Relaxed surfaces of SrCdMgP2 (P21/m)

Miller indices refer to the conventional cell with roughly a = 7.4 Å, b = 4.3 Å, c = 7.2 Å, beta = 89.8°. A slab's termination, or an adsorbate's site, needn't be the most stable one. Unless it was free, the lattice is the bulk crystal's, which may come from another functional.

A (11-1) slab (8 Cd, 8 Mg, 16 P and 8 Sr atoms), relaxed in PBEsol:
40
Lattice="8.3653 0 0 -2.1793 8.2918 0 0 0 27.2887" pbc="T T F"
Mg 1.748 3.773 8.038
Cd 0.61 7.955 8.124
P 0.955 1.403 8.302
P -0.039 5.506 8.469
Sr 6.649 2.89 8.683
Sr 5.643 7.039 8.709
P 5.156 0.238 8.925
P 4.016 4.433 8.891
Mg 2.3 6.169 9.722
Cd 3.471 2.051 9.792
Cd 0.629 1.297 10.925
Mg -0.431 5.429 11.021
P 7.19 3.054 11.68
P 6.147 7.163 11.745
Sr 5.644 0.405 12
Sr 4.483 4.533 11.982
P 1.802 6.078 12.25
P 2.925 1.878 12.315
Cd 1.152 3.661 13.017
Mg 0.019 7.8 12.974
Cd 6.76 2.918 14.272
Mg 5.713 7.071 14.315
P 6.109 0.501 15.039
P 4.986 4.701 14.973
Sr 3.429 2.046 15.307
Sr 2.268 6.174 15.289
P -0.415 7.708 15.544
P 0.722 3.525 15.609
Mg -0.022 1.15 16.268
Cd -1.083 5.282 16.364
Cd 4.441 4.529 17.496
Mg 5.612 0.41 17.567
P 3.895 2.146 18.397
P 2.755 6.341 18.364
Sr 1.263 3.689 18.606
Sr 0.089 7.832 18.58
P 7.951 1.074 18.82
P 6.956 5.176 18.987
Cd 5.123 6.917 19.164
Mg 6.164 2.806 19.251

A (201) slab (8 Cd, 8 Mg, 16 P and 8 Sr atoms), relaxed in PBEsol:
40
Lattice="4.2945 0 0 0 16.1352 0 0 0 27.303" pbc="T T F"
Mg 1.074 7.353 8.002
Cd 3.221 15.351 8.174
P 3.221 6.084 8.376
P 1.074 14.015 8.391
Sr 1.074 3.849 8.732
Sr 3.221 11.853 8.67
P 3.221 1.693 8.88
P 1.074 9.663 8.958
Mg 3.221 8.467 9.735
Cd 1.074 0.524 9.807
Cd 3.221 5.638 10.98
Mg 1.074 13.737 10.967
P 1.074 4.326 11.742
P 3.221 12.477 11.685
Sr 3.221 2.136 11.989
Sr 1.074 10.234 12.006
P 3.221 8.039 12.271
P 1.074 16.012 12.315
Cd 1.074 6.768 13.033
Mg 3.221 14.751 12.991
Mg 1.074 3.976 14.312
Cd 3.221 11.958 14.27
P 3.221 2.715 14.988
P 1.074 10.687 15.032
Sr 1.074 0.455 15.313
Sr 3.221 8.492 15.297
P 1.074 6.25 15.618
P 3.221 14.4 15.561
Mg 3.221 4.99 16.336
Cd 1.074 13.088 16.323
Cd 3.221 2.068 17.496
Mg 1.074 10.259 17.568
P 3.221 9.064 18.345
P 1.074 0.898 18.423
Sr 1.074 6.873 18.633
Sr 3.221 14.878 18.571
P 3.221 4.711 18.912
P 1.074 12.643 18.927
Cd 1.074 3.376 19.129
Mg 3.221 11.374 19.301

A (001) slab (4 Cd, 4 Mg, 8 P and 4 Sr atoms), relaxed in PBEsol:
20
Lattice="4.2945 0 0 0 7.4202 0 0 0 27.9258" pbc="T T F"
Mg 3.221 3.074 7.814
Cd 1.074 6.772 7.974
P 1.074 4.261 8.435
P 3.221 0.634 8.471
Sr 1.074 1.828 10.408
Sr 3.221 5.535 10.35
P 1.074 6.732 12.19
P 3.221 3.1 12.254
Cd 3.221 0.581 12.988
Mg 1.074 4.304 13.045
Mg 3.221 3.03 14.88
Cd 1.074 6.753 14.938
P 3.221 0.602 15.735
P 1.074 4.234 15.672
Sr 3.221 5.506 17.518
Sr 1.074 1.799 17.575
P 3.221 3.073 19.49
P 1.074 6.7 19.455
Cd 3.221 0.562 19.952
Mg 1.074 4.261 20.112

A (101) slab (6 Cd, 6 Mg, 12 P and 6 Sr atoms), relaxed in PBEsol:
30
Lattice="4.2945 0 0 0 10.3038 0 0 0 29.2695" pbc="T T F"
P 3.221 9.191 7.751
Sr 1.074 0.934 8.144
Cd 1.074 7.946 8.165
P 3.221 3.195 8.575
Mg 1.074 4.476 8.559
P 1.074 6.359 10.255
Mg 3.221 4.98 10.588
Sr 3.221 8.637 10.748
Cd 3.221 1.92 10.882
P 1.074 0.475 11.22
P 3.221 3.846 12.883
Cd 1.074 2.376 13.176
Sr 1.074 5.983 13.38
Mg 1.074 9.62 13.529
P 3.221 8.192 13.798
P 1.074 1.085 15.472
Mg 3.221 9.961 15.74
Sr 3.221 3.294 15.889
Cd 3.221 6.902 16.094
P 1.074 5.431 16.387
P 3.221 8.802 18.05
Cd 1.074 7.357 18.388
Sr 1.074 0.64 18.522
Mg 1.074 4.297 18.681
P 3.221 2.918 19.015
Mg 3.221 4.802 20.71
P 1.074 6.082 20.695
Cd 3.221 1.331 21.104
Sr 3.221 8.343 21.126
P 1.074 0.086 21.519
